Relaxed structures: Pnma K2SO4(100) on P63/mmc MoSe2(0001)

1 cell of K2SO4(100) on 6 of MoSe2(0001), with [010] along [1-100]; the film is strained by +1.0% and +0.1% in the plane and +0.0% along its normal. The learned potential PET-MAD placed the film on the substrate, for up to three pairs of terminations. DFT then relaxed up to 6 Å on each side of the interface, with the rest of the substrate held and the rest of the film rigid, and the same atoms of each slab alone.

The interface (20 K, 24 Mo, 40 O, 10 S and 48 Se atoms), relaxed in r2SCAN+rVV10:
142
Lattice="0 5.733 0 -9.9299 0 0 0 0 57.6" pbc="T T F"
Se -8.27 0.955 6.695
Se -4.96 0.955 6.695
Se -1.65 0.955 6.695
Se -9.925 3.822 6.695
Se -6.615 3.822 6.695
Se -3.305 3.822 6.695
Mo -9.927 1.91 8.349
Mo -6.617 1.91 8.349
Mo -3.307 1.91 8.349
Mo -8.272 4.777 8.349
Mo -4.962 4.777 8.349
Mo -1.652 4.777 8.349
Se -8.273 0.954 9.998
Se -4.963 0.954 9.998
Se -1.653 0.954 9.998
Se -9.928 3.821 9.998
Se -6.617 3.821 9.998
Se -3.308 3.821 9.998
Se -6.62 1.911 13.283
Se -3.31 1.911 13.283
Se 0 1.911 13.283
Se -8.275 4.777 13.283
Se -4.965 4.777 13.283
Se -1.655 4.777 13.283
Mo -8.275 0.956 14.942
Mo -4.965 0.956 14.942
Mo -1.655 0.956 14.942
Mo -6.62 3.822 14.942
Mo -3.31 3.822 14.942
Mo 0 3.822 14.942
Se -6.62 1.911 16.602
Se -3.31 1.911 16.602
Se 0 1.911 16.602
Se -8.275 4.777 16.602
Se -4.965 4.777 16.602
Se -1.655 4.777 16.602
Se -8.275 0.956 19.846
Se -4.965 0.956 19.846
Se -1.655 0.956 19.846
Se -6.62 3.822 19.846
Se -3.31 3.822 19.846
Se 0 3.822 19.846
Mo -6.62 1.911 21.505
Mo -3.31 1.911 21.505
Mo 0 1.911 21.505
Mo -8.275 4.777 21.505
Mo -4.965 4.777 21.505
Mo -1.655 4.777 21.505
Se -8.275 0.956 23.164
Se -4.965 0.956 23.164
Se -1.655 0.956 23.164
Se -6.62 3.822 23.164
Se -3.31 3.822 23.164
Se 0 3.822 23.164
Se -9.899 1.948 26.434
Se -6.583 1.948 26.425
Se -3.265 1.944 26.427
Se -8.247 4.817 26.426
Se -4.919 4.814 26.423
Se -1.614 4.813 26.433
Mo -8.242 0.994 28.083
Mo -4.919 0.995 28.081
Mo -1.62 0.989 28.094
Mo -9.896 3.857 28.092
Mo -6.584 3.867 28.072
Mo -3.264 3.851 28.085
Se -6.581 1.965 29.72
Se -8.239 4.816 29.738
Se -4.918 4.807 29.721
Se -9.894 1.945 29.751
Se -3.272 1.947 29.752
Se -1.619 4.809 29.754
K -6.325 0.191 32.501
O -3.647 0.185 32.666
K -0.394 0.217 33.697
O -7.767 1.823 33.79
O -9.821 3.112 33.792
O -7.675 4.248 33.805
S -3.56 0.215 34.141
S -8.431 3.06 34.29
O -2.853 1.431 34.604
O -4.948 0.23 34.714
O -2.859 4.748 34.653
K -5.084 3.082 34.936
O -8.405 3.051 35.774
K -7.312 0.205 36.002
K -1.331 3.078 36.078
O -0.187 0.205 36.331
K -3.424 0.21 37.337
O -5.812 1.868 37.533
O -5.806 4.293 37.544
O -3.721 3.075 37.552
S -0.158 0.208 37.809
S -5.123 3.076 38.054
O -8.684 0.211 38.304
O -0.826 1.428 38.324
O -0.862 4.735 38.321
K -8.396 3.079 38.52
O -5.154 3.068 39.528
K -6.321 0.225 39.687
K -2.33 3.064 39.865
O -3.492 0.223 40.025
K -0.259 0.207 41.03
O -7.825 1.855 41.229
O -7.793 4.282 41.22
O -9.899 3.07 41.251
S -3.529 0.212 41.498
S -8.494 3.076 41.739
O -4.933 0.199 41.988
O -2.832 1.421 42.016
O -2.853 4.727 42.008
K -5.225 3.071 42.209
O -8.455 3.09 43.212
K -7.294 0.191 43.371
K -1.356 3.093 43.553
O -0.189 0.203 43.71
K -3.432 0.211 44.718
O -5.828 1.868 44.916
O -3.719 3.074 44.933
O -5.79 4.294 44.915
S -0.157 0.209 45.184
S -5.123 3.073 45.428
O -8.685 0.205 45.684
O -0.842 1.424 45.698
O -0.849 4.734 45.706
K -8.395 3.074 45.895
O -5.151 3.068 46.907
K -6.294 0.211 47.159
K -2.366 3.071 47.272
O -3.365 0.209 47.547
K -0.175 0.209 48.274
O -7.886 4.28 48.547
O -7.887 1.867 48.566
O -0.052 3.074 48.588
S -3.456 0.203 49.029
S -8.568 3.078 49.083
O -4.868 0.216 49.465
K -5.44 3.076 49.54
O -2.782 4.711 49.547
O -2.754 1.408 49.557
O -8.57 3.09 50.561
K -1.303 3.079 50.891

The strained slab of Pnma K2SO4(100) alone (20 K, 40 O and 10 S atoms), relaxed in r2SCAN+rVV10:
70
Lattice="0 5.733 0 -9.9299 0 0 0 0 32" pbc="T T F"
K -6.31 0.208 6.744
O -3.633 0.254 7.073
O -7.411 3.959 7.955
K -0.547 0.272 8.062
O -8.047 1.618 8.057
O -9.759 3.33 8.144
S -3.625 0.272 8.546
S -8.378 2.991 8.545
O -5.038 0.303 9.044
O -2.919 1.472 9.059
O -2.96 4.796 9.089
K -5.109 3.127 9.358
O -8.247 3.023 10.024
K -7.34 0.172 10.333
K -1.311 3.127 10.432
O -0.181 0.214 10.71
K -3.429 0.232 11.731
O -5.807 1.874 11.917
O -3.718 3.091 11.934
O -5.811 4.299 11.926
S -0.152 0.22 12.19
S -5.12 3.085 12.435
O -8.677 0.222 12.684
O -0.819 1.44 12.704
O -0.855 4.746 12.701
K -8.389 3.091 12.9
O -5.147 3.079 13.908
K -6.314 0.236 14.067
K -2.323 3.075 14.245
O -3.485 0.235 14.405
K -0.252 0.218 15.41
O -7.819 1.866 15.61
O -9.892 3.081 15.631
O -7.786 4.293 15.6
S -3.522 0.223 15.878
S -8.487 3.088 16.119
O -4.926 0.21 16.368
O -2.825 1.432 16.396
O -2.847 4.739 16.389
K -5.218 3.082 16.589
O -8.448 3.101 17.592
K -7.287 0.202 17.751
K -1.349 3.104 17.933
O -0.182 0.215 18.09
K -3.425 0.222 19.098
O -5.821 1.879 19.296
O -3.712 3.086 19.313
O -5.783 4.306 19.295
S -0.15 0.22 19.564
S -5.116 3.084 19.808
O -8.678 0.217 20.064
O -0.835 1.435 20.078
O -0.842 4.746 20.086
K -8.389 3.086 20.275
O -5.144 3.079 21.287
K -6.287 0.223 21.539
K -2.359 3.082 21.652
O -3.358 0.22 21.927
K -0.168 0.221 22.654
O -7.88 1.879 22.946
O -7.879 4.291 22.927
O -0.046 3.086 22.968
S -3.45 0.215 23.409
S -8.561 3.089 23.463
O -4.862 0.227 23.845
O -2.747 1.419 23.937
K -5.433 3.087 23.921
O -2.775 4.722 23.927
O -8.563 3.101 24.941
K -1.296 3.09 25.271

The interface (20 K, 24 Mo, 40 O, 10 S and 48 Se atoms), relaxed in r2SCAN+rVV10:
142
Lattice="0 5.733 0 -9.9299 0 0 0 0 57.6" pbc="T T F"
Se -8.27 0.955 7.025
Se -4.96 0.955 7.025
Se -1.65 0.955 7.025
Se -9.925 3.822 7.025
Se -6.615 3.822 7.025
Se -3.305 3.822 7.025
Mo -9.927 1.91 8.679
Mo -6.617 1.91 8.679
Mo -3.307 1.91 8.679
Mo -8.272 4.777 8.679
Mo -4.962 4.777 8.679
Mo -1.652 4.777 8.679
Se -8.273 0.954 10.328
Se -4.963 0.954 10.328
Se -1.653 0.954 10.328
Se -9.928 3.821 10.328
Se -6.617 3.821 10.328
Se -3.308 3.821 10.328
Se -6.62 1.911 13.613
Se -3.31 1.911 13.613
Se 0 1.911 13.613
Se -8.275 4.777 13.613
Se -4.965 4.777 13.613
Se -1.655 4.777 13.613
Mo -8.275 0.956 15.272
Mo -4.965 0.956 15.272
Mo -1.655 0.956 15.272
Mo -6.62 3.822 15.272
Mo -3.31 3.822 15.272
Mo 0 3.822 15.272
Se -6.62 1.911 16.932
Se -3.31 1.911 16.932
Se 0 1.911 16.932
Se -8.275 4.777 16.932
Se -4.965 4.777 16.932
Se -1.655 4.777 16.932
Se -8.275 0.956 20.176
Se -4.965 0.956 20.176
Se -1.655 0.956 20.176
Se -6.62 3.822 20.176
Se -3.31 3.822 20.176
Se 0 3.822 20.176
Mo -6.62 1.911 21.835
Mo -3.31 1.911 21.835
Mo 0 1.911 21.835
Mo -8.275 4.777 21.835
Mo -4.965 4.777 21.835
Mo -1.655 4.777 21.835
Se -8.275 0.956 23.495
Se -4.965 0.956 23.495
Se -1.655 0.956 23.495
Se -6.62 3.822 23.495
Se -3.31 3.822 23.495
Se 0 3.822 23.495
Se 0 1.906 26.747
Se -1.669 4.77 26.748
Se -6.617 1.906 26.76
Se -3.325 1.903 26.753
Se -8.271 4.769 26.753
Se -4.976 4.77 26.761
Mo -8.271 0.947 28.406
Mo -4.969 0.944 28.422
Mo -1.664 0.954 28.399
Mo -6.624 3.813 28.423
Mo -3.326 3.809 28.412
Mo -0.003 3.821 28.401
Se -9.924 1.912 30.041
Se -1.671 4.771 30.039
Se -6.625 1.899 30.08
Se -3.313 1.901 30.077
Se -8.284 4.773 30.072
Se -4.97 4.766 30.084
O -1.147 3.181 32.825
K -0.712 0.343 32.89
K -8.337 3.205 33.673
O -6.196 4.857 33.846
O -8.292 0.351 33.887
O -6.183 1.554 33.871
O -3.291 3.218 34.034
S -1.824 3.199 34.154
S -6.865 0.338 34.357
K -3.726 0.333 34.852
O -1.405 1.977 34.903
O -1.373 4.418 34.889
O -6.839 0.322 35.845
K -5.577 3.21 35.925
K -9.601 0.335 36.251
O -8.418 3.202 36.345
K -1.697 3.202 37.413
O -4.086 1.541 37.531
O -4.082 4.852 37.542
O -1.992 0.333 37.602
S -8.381 3.2 37.822
S -3.4 0.334 38.066
O -9.052 1.98 38.341
O -6.979 3.198 38.32
O -9.087 4.407 38.338
K -6.691 0.329 38.536
O -3.449 0.341 39.545
K -4.616 3.184 39.703
K -0.625 0.345 39.882
O -1.788 3.186 40.041
K -8.484 3.202 41.046
O -6.121 1.554 41.246
O -6.089 4.86 41.236
O -8.194 0.339 41.267
S -1.824 3.197 41.515
S -6.79 0.332 41.755
O -1.128 1.988 42.032
O -3.228 3.21 42.004
O -1.149 4.415 42.025
K -3.521 0.338 42.226
O -6.75 0.319 43.229
K -5.59 3.218 43.387
K -9.582 0.316 43.569
O -8.415 3.206 43.726
K -1.728 3.198 44.734
O -2.014 0.335 44.95
O -4.124 1.541 44.932
O -4.085 4.848 44.931
S -8.382 3.2 45.2
S -3.416 0.336 45.447
O -9.062 1.984 45.725
O -6.979 3.205 45.685
O -9.072 4.407 45.733
K -6.656 0.337 45.897
O -3.458 0.341 46.922
K -4.645 3.2 47.034
K -0.609 0.337 47.324
O -1.934 3.19 47.394
O -6.287 1.56 48.487
K -8.663 3.205 48.46
O -6.267 4.853 48.481
S -1.905 3.198 48.881
S -6.717 0.335 49.223
O -8.183 0.324 49.336
O -1.214 4.415 49.348
O -1.212 1.988 49.362
O -3.316 3.199 49.402
K -3.365 0.334 49.528
O -6.039 0.336 50.556
K -5.648 3.202 50.555

The strained slab of Pnma K2SO4(100) alone (20 K, 40 O and 10 S atoms), relaxed in r2SCAN+rVV10:
70
Lattice="0 5.733 0 -9.9299 0 0 0 0 32" pbc="T T F"
K -0.646 0.334 7.074
O -1.114 3.203 7.069
K -8.318 3.2 8.11
O -8.262 0.333 8.237
O -6.16 1.549 8.297
O -6.157 4.854 8.289
O -3.215 3.193 8.359
S -1.746 3.201 8.42
S -6.853 0.333 8.764
O -1.277 1.982 9.146
O -1.29 4.426 9.144
K -3.667 0.338 9.185
O -6.887 0.327 10.251
K -5.559 3.204 10.323
K -9.602 0.333 10.596
O -8.414 3.203 10.714
K -1.679 3.201 11.735
O -4.075 1.541 11.893
O -4.069 4.851 11.904
O -1.984 0.335 11.961
S -8.375 3.201 12.19
S -3.391 0.334 12.431
O -9.045 1.981 12.706
O -6.973 3.199 12.686
O -9.081 4.407 12.703
K -6.685 0.33 12.902
O -3.443 0.341 13.91
K -4.61 3.184 14.068
K -0.619 0.345 14.247
O -1.782 3.186 14.406
K -8.478 3.202 15.412
O -8.188 0.34 15.633
O -6.115 1.554 15.611
O -6.082 4.86 15.602
S -1.818 3.197 15.88
S -6.783 0.333 16.12
O -1.121 1.989 16.397
O -3.222 3.21 16.369
O -1.143 4.415 16.39
K -3.514 0.338 16.591
O -6.744 0.319 17.594
K -5.584 3.219 17.752
K -9.575 0.316 17.934
O -8.408 3.206 18.092
K -1.722 3.198 19.1
O -2.008 0.335 19.315
O -4.117 1.541 19.298
O -4.079 4.848 19.296
S -8.376 3.2 19.566
S -3.41 0.336 19.812
O -9.056 1.984 20.091
O -6.972 3.205 20.051
O -9.065 4.407 20.098
K -6.65 0.337 20.262
O -3.452 0.342 21.287
K -4.638 3.2 21.399
K -0.603 0.338 21.689
O -1.928 3.191 21.759
K -8.657 3.206 22.825
O -6.261 4.853 22.846
O -6.281 1.56 22.853
S -1.899 3.198 23.246
S -6.711 0.335 23.588
O -8.176 0.324 23.701
O -1.205 1.989 23.727
O -1.208 4.415 23.713
O -3.31 3.199 23.767
K -3.358 0.334 23.893
O -6.033 0.336 24.921
K -5.642 3.203 24.92
